Relaxed structures from a DFT study of CH3CHOH adsorbed on Ir(111) precovered with 11.6 F per nm²

They can include metastable forms and reference structures, such as a clean host or a free molecule. Learned potentials proposed many of the starting structures, and made any amorphous part.

A slab (C2F12H5Ir96O), relaxed in rev-vdW-DF2 with the first 64 atoms held:
116
Lattice="10.9144 0 0 -5.4572 9.4522 0 0 0 30" pbc="T T F"
Ir 1.364 0.788 6
Ir 4.093 0.788 6
Ir 6.822 0.788 6
Ir 9.55 0.788 6
Ir 0 3.151 6
Ir 2.729 3.151 6
Ir 5.457 3.151 6
Ir 8.186 3.151 6
Ir -1.364 5.514 6
Ir 1.364 5.514 6
Ir 4.093 5.514 6
Ir 6.822 5.514 6
Ir -2.729 7.877 6
Ir 0 7.877 6
Ir 2.729 7.877 6
Ir 5.457 7.877 6
Ir 0 0 8.228
Ir 2.729 0 8.228
Ir 5.457 0 8.228
Ir 8.186 0 8.228
Ir -1.364 2.363 8.228
Ir 1.364 2.363 8.228
Ir 4.093 2.363 8.228
Ir 6.822 2.363 8.228
Ir -2.729 4.726 8.228
Ir 0 4.726 8.228
Ir 2.729 4.726 8.228
Ir 5.457 4.726 8.228
Ir -4.093 7.089 8.228
Ir -1.364 7.089 8.228
Ir 1.364 7.089 8.228
Ir 4.093 7.089 8.228
Ir 0 1.575 10.456
Ir 2.729 1.575 10.456
Ir 5.457 1.575 10.456
Ir 8.186 1.575 10.456
Ir -1.364 3.938 10.456
Ir 1.364 3.938 10.456
Ir 4.093 3.938 10.456
Ir 6.822 3.938 10.456
Ir -2.729 6.301 10.456
Ir 0 6.301 10.456
Ir 2.729 6.301 10.456
Ir 5.457 6.301 10.456
Ir -4.093 8.665 10.456
Ir -1.364 8.665 10.456
Ir 1.364 8.665 10.456
Ir 4.093 8.665 10.456
Ir 1.364 0.788 12.684
Ir 4.093 0.788 12.684
Ir 6.822 0.788 12.684
Ir 9.55 0.788 12.684
Ir 0 3.151 12.684
Ir 2.729 3.151 12.684
Ir 5.457 3.151 12.684
Ir 8.186 3.151 12.684
Ir -1.364 5.514 12.684
Ir 1.364 5.514 12.684
Ir 4.093 5.514 12.684
Ir 6.822 5.514 12.684
Ir -2.729 7.877 12.684
Ir 0 7.877 12.684
Ir 2.729 7.877 12.684
Ir 5.457 7.877 12.684
Ir 1.355 2.368 14.925
Ir 4.101 2.38 14.877
Ir 6.849 2.362 14.918
Ir -2.716 4.712 14.945
Ir 2.729 4.733 14.948
Ir 5.467 4.726 14.942
Ir -4.085 7.075 14.927
Ir -1.355 7.078 14.925
Ir -5.452 9.445 14.95
Ir -2.72 9.448 14.863
Ir 0.013 9.434 14.885
Ir -1.355 2.352 14.955
Ir 0.004 4.728 14.959
Ir 1.364 7.086 14.953
Ir 4.095 7.087 14.951
Ir 2.732 9.444 14.955
Ir 2.756 1.577 17.04
Ir 5.435 1.552 17.015
Ir 0.036 1.554 17.099
Ir 8.169 1.562 17.1
Ir -1.354 3.926 17.103
Ir 1.382 3.922 17.097
Ir 4.108 3.906 17.09
Ir 6.814 3.909 17.097
Ir -2.714 6.286 17.074
Ir -0.013 6.328 17.109
Ir 2.727 6.304 17.101
Ir 5.471 6.303 17.089
Ir -4.061 8.664 17.09
Ir 1.312 8.682 17.104
Ir 4.106 8.662 17.1
Ir -1.413 8.716 17.152
F 0.105 1.522 19.009
F 8.154 1.56 19.002
F 4.113 3.846 19.008
F -1.346 3.912 18.997
F 1.404 3.892 19.002
F 6.791 3.865 19
F -2.753 6.228 19.035
F -0.031 6.332 19.017
F 2.734 6.303 18.995
F 5.522 6.356 19.004
F 1.248 8.741 19.023
F 4.127 8.666 19
H 2.881 1.638 19.115
O -3.508 8.587 19.153
C -2.078 8.932 19.16
H -3.554 7.602 19.374
C 3.48 0.871 19.71
H -1.521 8.165 19.725
H 4.518 1.224 19.782
H 2.988 0.944 20.697

A slab (C2F12H5Ir96O), relaxed in rev-vdW-DF2 with the first 64 atoms held:
116
Lattice="10.9144 0 0 -5.4572 9.4522 0 0 0 30" pbc="T T F"
Ir 1.364 0.788 6
Ir 4.093 0.788 6
Ir 6.822 0.788 6
Ir 9.55 0.788 6
Ir 0 3.151 6
Ir 2.729 3.151 6
Ir 5.457 3.151 6
Ir 8.186 3.151 6
Ir -1.364 5.514 6
Ir 1.364 5.514 6
Ir 4.093 5.514 6
Ir 6.822 5.514 6
Ir -2.729 7.877 6
Ir 0 7.877 6
Ir 2.729 7.877 6
Ir 5.457 7.877 6
Ir 0 0 8.228
Ir 2.729 0 8.228
Ir 5.457 0 8.228
Ir 8.186 0 8.228
Ir -1.364 2.363 8.228
Ir 1.364 2.363 8.228
Ir 4.093 2.363 8.228
Ir 6.822 2.363 8.228
Ir -2.729 4.726 8.228
Ir 0 4.726 8.228
Ir 2.729 4.726 8.228
Ir 5.457 4.726 8.228
Ir -4.093 7.089 8.228
Ir -1.364 7.089 8.228
Ir 1.364 7.089 8.228
Ir 4.093 7.089 8.228
Ir 0 1.575 10.456
Ir 2.729 1.575 10.456
Ir 5.457 1.575 10.456
Ir 8.186 1.575 10.456
Ir -1.364 3.938 10.456
Ir 1.364 3.938 10.456
Ir 4.093 3.938 10.456
Ir 6.822 3.938 10.456
Ir -2.729 6.301 10.456
Ir 0 6.301 10.456
Ir 2.729 6.301 10.456
Ir 5.457 6.301 10.456
Ir -4.093 8.665 10.456
Ir -1.364 8.665 10.456
Ir 1.364 8.665 10.456
Ir 4.093 8.665 10.456
Ir 1.364 0.788 12.684
Ir 4.093 0.788 12.684
Ir 6.822 0.788 12.684
Ir 9.55 0.788 12.684
Ir 0 3.151 12.684
Ir 2.729 3.151 12.684
Ir 5.457 3.151 12.684
Ir 8.186 3.151 12.684
Ir -1.364 5.514 12.684
Ir 1.364 5.514 12.684
Ir 4.093 5.514 12.684
Ir 6.822 5.514 12.684
Ir -2.729 7.877 12.684
Ir 0 7.877 12.684
Ir 2.729 7.877 12.684
Ir 5.457 7.877 12.684
Ir 2.716 0.005 14.92
Ir 5.459 0.022 14.88
Ir 8.213 0.012 14.92
Ir 0.002 4.697 14.919
Ir 2.739 4.698 14.918
Ir -1.381 7.075 14.881
Ir 1.372 7.084 14.851
Ir 4.121 7.095 14.919
Ir -1.362 2.361 14.953
Ir 1.371 2.36 14.952
Ir 4.103 2.362 14.952
Ir 6.83 2.364 14.953
Ir 5.463 4.723 14.955
Ir 8.189 4.718 14.953
Ir -4.088 7.081 14.952
Ir -5.45 9.446 14.954
Ir 0.037 6.338 17.038
Ir 2.684 6.327 17.033
Ir -1.31 8.635 17.029
Ir 1.351 8.614 17.038
Ir 2.755 1.549 17.106
Ir 5.47 1.523 17.103
Ir 8.183 1.547 17.103
Ir 0.012 1.569 17.084
Ir 4.082 3.949 17.1
Ir 6.828 3.935 17.102
Ir -1.341 3.955 17.102
Ir 1.374 3.972 17.104
Ir -2.677 6.317 17.103
Ir 5.441 6.304 17.1
Ir 4.066 8.64 17.11
Ir -4.055 8.656 17.099
F 5.482 1.435 19.021
F 8.175 1.524 19.016
F -0.051 1.598 19.009
F 6.832 3.933 19
F -1.324 3.971 19.011
F 1.385 4.024 19.032
F 4.074 3.957 19.011
F 5.427 6.303 19.006
F -2.598 6.358 19.019
F -4.027 8.634 19.026
F 4.031 8.614 19.037
F 2.823 1.505 19.087
H 2.186 2.04 20.352
H 0.933 0.3 20.581
O 1.521 2.172 21.125
C 0.71 1.201 21.167
H 9.583 1.302 21.237
C -0.5 1.287 21.973
H 10.274 0.363 22.554
H -0.537 2.189 22.593

A slab (C2F12H5Ir96O), relaxed in rev-vdW-DF2 with the first 64 atoms held:
116
Lattice="10.9144 0 0 -5.4572 9.4522 0 0 0 30" pbc="T T F"
Ir 1.364 0.788 6
Ir 4.093 0.788 6
Ir 6.822 0.788 6
Ir 9.55 0.788 6
Ir 0 3.151 6
Ir 2.729 3.151 6
Ir 5.457 3.151 6
Ir 8.186 3.151 6
Ir -1.364 5.514 6
Ir 1.364 5.514 6
Ir 4.093 5.514 6
Ir 6.822 5.514 6
Ir -2.729 7.877 6
Ir 0 7.877 6
Ir 2.729 7.877 6
Ir 5.457 7.877 6
Ir 0 0 8.228
Ir 2.729 0 8.228
Ir 5.457 0 8.228
Ir 8.186 0 8.228
Ir -1.364 2.363 8.228
Ir 1.364 2.363 8.228
Ir 4.093 2.363 8.228
Ir 6.822 2.363 8.228
Ir -2.729 4.726 8.228
Ir 0 4.726 8.228
Ir 2.729 4.726 8.228
Ir 5.457 4.726 8.228
Ir -4.093 7.089 8.228
Ir -1.364 7.089 8.228
Ir 1.364 7.089 8.228
Ir 4.093 7.089 8.228
Ir 0 1.575 10.456
Ir 2.729 1.575 10.456
Ir 5.457 1.575 10.456
Ir 8.186 1.575 10.456
Ir -1.364 3.938 10.456
Ir 1.364 3.938 10.456
Ir 4.093 3.938 10.456
Ir 6.822 3.938 10.456
Ir -2.729 6.301 10.456
Ir 0 6.301 10.456
Ir 2.729 6.301 10.456
Ir 5.457 6.301 10.456
Ir -4.093 8.665 10.456
Ir -1.364 8.665 10.456
Ir 1.364 8.665 10.456
Ir 4.093 8.665 10.456
Ir 1.364 0.788 12.684
Ir 4.093 0.788 12.684
Ir 6.822 0.788 12.684
Ir 9.55 0.788 12.684
Ir 0 3.151 12.684
Ir 2.729 3.151 12.684
Ir 5.457 3.151 12.684
Ir 8.186 3.151 12.684
Ir -1.364 5.514 12.684
Ir 1.364 5.514 12.684
Ir 4.093 5.514 12.684
Ir 6.822 5.514 12.684
Ir -2.729 7.877 12.684
Ir 0 7.877 12.684
Ir 2.729 7.877 12.684
Ir 5.457 7.877 12.684
Ir 2.716 0.006 14.921
Ir 5.459 0.022 14.88
Ir 8.213 0.012 14.92
Ir 0.002 4.697 14.919
Ir 2.739 4.698 14.918
Ir -1.381 7.076 14.881
Ir 1.372 7.085 14.851
Ir 4.121 7.095 14.919
Ir -1.362 2.361 14.953
Ir 1.371 2.36 14.952
Ir 4.103 2.363 14.952
Ir 6.83 2.364 14.953
Ir 5.463 4.723 14.955
Ir 8.189 4.718 14.953
Ir -4.088 7.081 14.953
Ir -5.45 9.446 14.954
Ir 0.037 6.338 17.038
Ir 2.684 6.327 17.033
Ir -1.31 8.635 17.029
Ir 1.35 8.614 17.038
Ir 2.755 1.549 17.106
Ir 5.47 1.523 17.103
Ir 8.183 1.547 17.103
Ir 0.012 1.569 17.083
Ir 4.082 3.949 17.1
Ir 6.827 3.935 17.102
Ir -1.341 3.955 17.102
Ir 1.374 3.972 17.104
Ir -2.677 6.317 17.103
Ir 5.441 6.304 17.1
Ir 4.066 8.64 17.11
Ir -4.055 8.657 17.099
F 5.483 1.435 19.021
F 8.175 1.524 19.016
F -0.052 1.599 19.008
F 6.832 3.933 19.001
F -1.324 3.972 19.011
F 1.384 4.025 19.031
F 4.074 3.958 19.011
F 5.426 6.303 19.006
F -2.598 6.359 19.019
F -4.028 8.637 19.026
F 4.03 8.615 19.037
F 2.824 1.504 19.087
H 2.186 2.034 20.351
H 0.912 0.308 20.591
O 1.52 2.177 21.121
C 0.698 1.217 21.168
H 9.572 1.347 21.228
C -0.515 1.325 21.968
H 10.244 0.408 22.555
H -0.541 2.232 22.581

A slab (C2F12H5Ir96O), relaxed in rev-vdW-DF2 with the first 64 atoms held:
116
Lattice="10.9144 0 0 -5.4572 9.4522 0 0 0 30" pbc="T T F"
Ir 1.364 0.788 6
Ir 4.093 0.788 6
Ir 6.822 0.788 6
Ir 9.55 0.788 6
Ir 0 3.151 6
Ir 2.729 3.151 6
Ir 5.457 3.151 6
Ir 8.186 3.151 6
Ir -1.364 5.514 6
Ir 1.364 5.514 6
Ir 4.093 5.514 6
Ir 6.822 5.514 6
Ir -2.729 7.877 6
Ir 0 7.877 6
Ir 2.729 7.877 6
Ir 5.457 7.877 6
Ir 0 0 8.228
Ir 2.729 0 8.228
Ir 5.457 0 8.228
Ir 8.186 0 8.228
Ir -1.364 2.363 8.228
Ir 1.364 2.363 8.228
Ir 4.093 2.363 8.228
Ir 6.822 2.363 8.228
Ir -2.729 4.726 8.228
Ir 0 4.726 8.228
Ir 2.729 4.726 8.228
Ir 5.457 4.726 8.228
Ir -4.093 7.089 8.228
Ir -1.364 7.089 8.228
Ir 1.364 7.089 8.228
Ir 4.093 7.089 8.228
Ir 0 1.575 10.456
Ir 2.729 1.575 10.456
Ir 5.457 1.575 10.456
Ir 8.186 1.575 10.456
Ir -1.364 3.938 10.456
Ir 1.364 3.938 10.456
Ir 4.093 3.938 10.456
Ir 6.822 3.938 10.456
Ir -2.729 6.301 10.456
Ir 0 6.301 10.456
Ir 2.729 6.301 10.456
Ir 5.457 6.301 10.456
Ir -4.093 8.665 10.456
Ir -1.364 8.665 10.456
Ir 1.364 8.665 10.456
Ir 4.093 8.665 10.456
Ir 1.364 0.788 12.684
Ir 4.093 0.788 12.684
Ir 6.822 0.788 12.684
Ir 9.55 0.788 12.684
Ir 0 3.151 12.684
Ir 2.729 3.151 12.684
Ir 5.457 3.151 12.684
Ir 8.186 3.151 12.684
Ir -1.364 5.514 12.684
Ir 1.364 5.514 12.684
Ir 4.093 5.514 12.684
Ir 6.822 5.514 12.684
Ir -2.729 7.877 12.684
Ir 0 7.877 12.684
Ir 2.729 7.877 12.684
Ir 5.457 7.877 12.684
Ir 1.374 7.083 14.85
Ir 2.717 0.008 14.917
Ir 5.462 0.023 14.876
Ir 8.211 0.013 14.921
Ir 0.002 4.696 14.921
Ir 2.737 4.698 14.92
Ir -4.089 7.082 14.948
Ir -1.379 7.076 14.873
Ir 4.12 7.094 14.919
Ir 0.003 0.001 14.955
Ir -1.358 2.36 14.961
Ir 1.368 2.358 14.96
Ir 4.101 2.362 14.953
Ir 6.83 2.363 14.956
Ir 5.465 4.722 14.954
Ir 8.189 4.713 14.953
Ir 0.031 6.339 17.037
Ir 2.684 6.326 17.032
Ir -1.313 8.627 17.022
Ir 1.347 8.612 17.037
Ir 2.756 1.546 17.099
Ir 5.467 1.519 17.105
Ir 8.182 1.546 17.107
Ir 0.013 1.567 17.109
Ir 6.829 3.936 17.103
Ir -1.341 3.955 17.105
Ir 1.372 3.976 17.109
Ir 4.084 3.95 17.1
Ir -2.675 6.322 17.107
Ir 5.448 6.303 17.098
Ir 4.061 8.638 17.106
Ir -4.06 8.654 17.087
F 5.458 1.405 19.028
F 2.771 1.529 19.023
F 8.174 1.524 19.01
F 0.021 1.569 19.014
F 6.835 3.936 19.003
F -1.323 3.959 19.01
F 1.383 4.04 19.026
F 4.081 3.96 19.006
F 5.456 6.304 19.01
F 3.999 8.59 19.022
F -4.143 8.673 19.02
F -2.521 6.338 19.112
H -2.098 8.918 20.095
H -2.927 6.935 20.381
C -2.785 8.736 20.934
H 1.581 1.008 21.095
O -3.166 7.556 21.176
C 2.236 0.401 21.756
H 3.087 1.062 21.983
H 1.688 0.081 22.648

A slab (C2F12H5Ir96O), relaxed in rev-vdW-DF2 with the first 64 atoms held:
116
Lattice="10.9144 0 0 -5.4572 9.4522 0 0 0 30" pbc="T T F"
Ir 1.364 0.788 6
Ir 4.093 0.788 6
Ir 6.822 0.788 6
Ir 9.55 0.788 6
Ir 0 3.151 6
Ir 2.729 3.151 6
Ir 5.457 3.151 6
Ir 8.186 3.151 6
Ir -1.364 5.514 6
Ir 1.364 5.514 6
Ir 4.093 5.514 6
Ir 6.822 5.514 6
Ir -2.729 7.877 6
Ir 0 7.877 6
Ir 2.729 7.877 6
Ir 5.457 7.877 6
Ir 0 0 8.228
Ir 2.729 0 8.228
Ir 5.457 0 8.228
Ir 8.186 0 8.228
Ir -1.364 2.363 8.228
Ir 1.364 2.363 8.228
Ir 4.093 2.363 8.228
Ir 6.822 2.363 8.228
Ir -2.729 4.726 8.228
Ir 0 4.726 8.228
Ir 2.729 4.726 8.228
Ir 5.457 4.726 8.228
Ir -4.093 7.089 8.228
Ir -1.364 7.089 8.228
Ir 1.364 7.089 8.228
Ir 4.093 7.089 8.228
Ir 0 1.575 10.456
Ir 2.729 1.575 10.456
Ir 5.457 1.575 10.456
Ir 8.186 1.575 10.456
Ir -1.364 3.938 10.456
Ir 1.364 3.938 10.456
Ir 4.093 3.938 10.456
Ir 6.822 3.938 10.456
Ir -2.729 6.301 10.456
Ir 0 6.301 10.456
Ir 2.729 6.301 10.456
Ir 5.457 6.301 10.456
Ir -4.093 8.665 10.456
Ir -1.364 8.665 10.456
Ir 1.364 8.665 10.456
Ir 4.093 8.665 10.456
Ir 1.364 0.788 12.684
Ir 4.093 0.788 12.684
Ir 6.822 0.788 12.684
Ir 9.55 0.788 12.684
Ir 0 3.151 12.684
Ir 2.729 3.151 12.684
Ir 5.457 3.151 12.684
Ir 8.186 3.151 12.684
Ir -1.364 5.514 12.684
Ir 1.364 5.514 12.684
Ir 4.093 5.514 12.684
Ir 6.822 5.514 12.684
Ir -2.729 7.877 12.684
Ir 0 7.877 12.684
Ir 2.729 7.877 12.684
Ir 5.457 7.877 12.684
Ir 0.023 0.011 14.926
Ir 5.456 -0.001 14.948
Ir 8.179 0.011 14.913
Ir -1.355 2.359 14.945
Ir 1.375 2.355 14.929
Ir 4.094 2.352 14.948
Ir -2.727 4.725 14.949
Ir 0.003 4.705 14.898
Ir 2.74 4.706 14.894
Ir 5.47 4.723 14.945
Ir -4.094 7.09 14.947
Ir -1.374 7.096 14.928
Ir 1.376 7.097 14.887
Ir 4.102 7.076 14.907
Ir 2.733 0.004 14.958
Ir 6.824 2.368 14.951
Ir 0 6.297 17.024
Ir 4.088 8.654 17.035
Ir 8.201 1.549 17.09
Ir 0.008 1.583 17.102
Ir 2.72 1.602 17.107
Ir 5.462 1.567 17.096
Ir -1.342 3.945 17.098
Ir 4.088 3.935 17.08
Ir 6.825 3.943 17.095
Ir -2.713 6.305 17.095
Ir 2.729 6.298 17.077
Ir 5.432 6.322 17.091
Ir -1.345 8.648 17.101
Ir 1.391 8.629 17.091
Ir -4.109 8.664 17.1
Ir 1.356 4.003 17.153
F -0.019 1.52 19.014
F 8.211 1.516 18.994
F 2.741 1.565 19.012
F 5.472 1.563 18.991
F 6.827 3.946 18.988
F -1.373 3.968 19.015
F 4.13 3.989 19.046
F -2.688 6.305 18.999
F 5.32 6.373 19.013
F 1.425 8.534 19.011
F -1.322 8.616 19.003
F -4.129 8.656 19.001
C 1.343 4.925 19.113
O 2.471 5.846 19.133
H 0.442 5.598 19.163
H 3.288 5.284 19.369
H 2.229 3.328 20.271
H 0.444 3.383 20.289
C 1.354 3.992 20.288
H 1.373 4.603 21.208
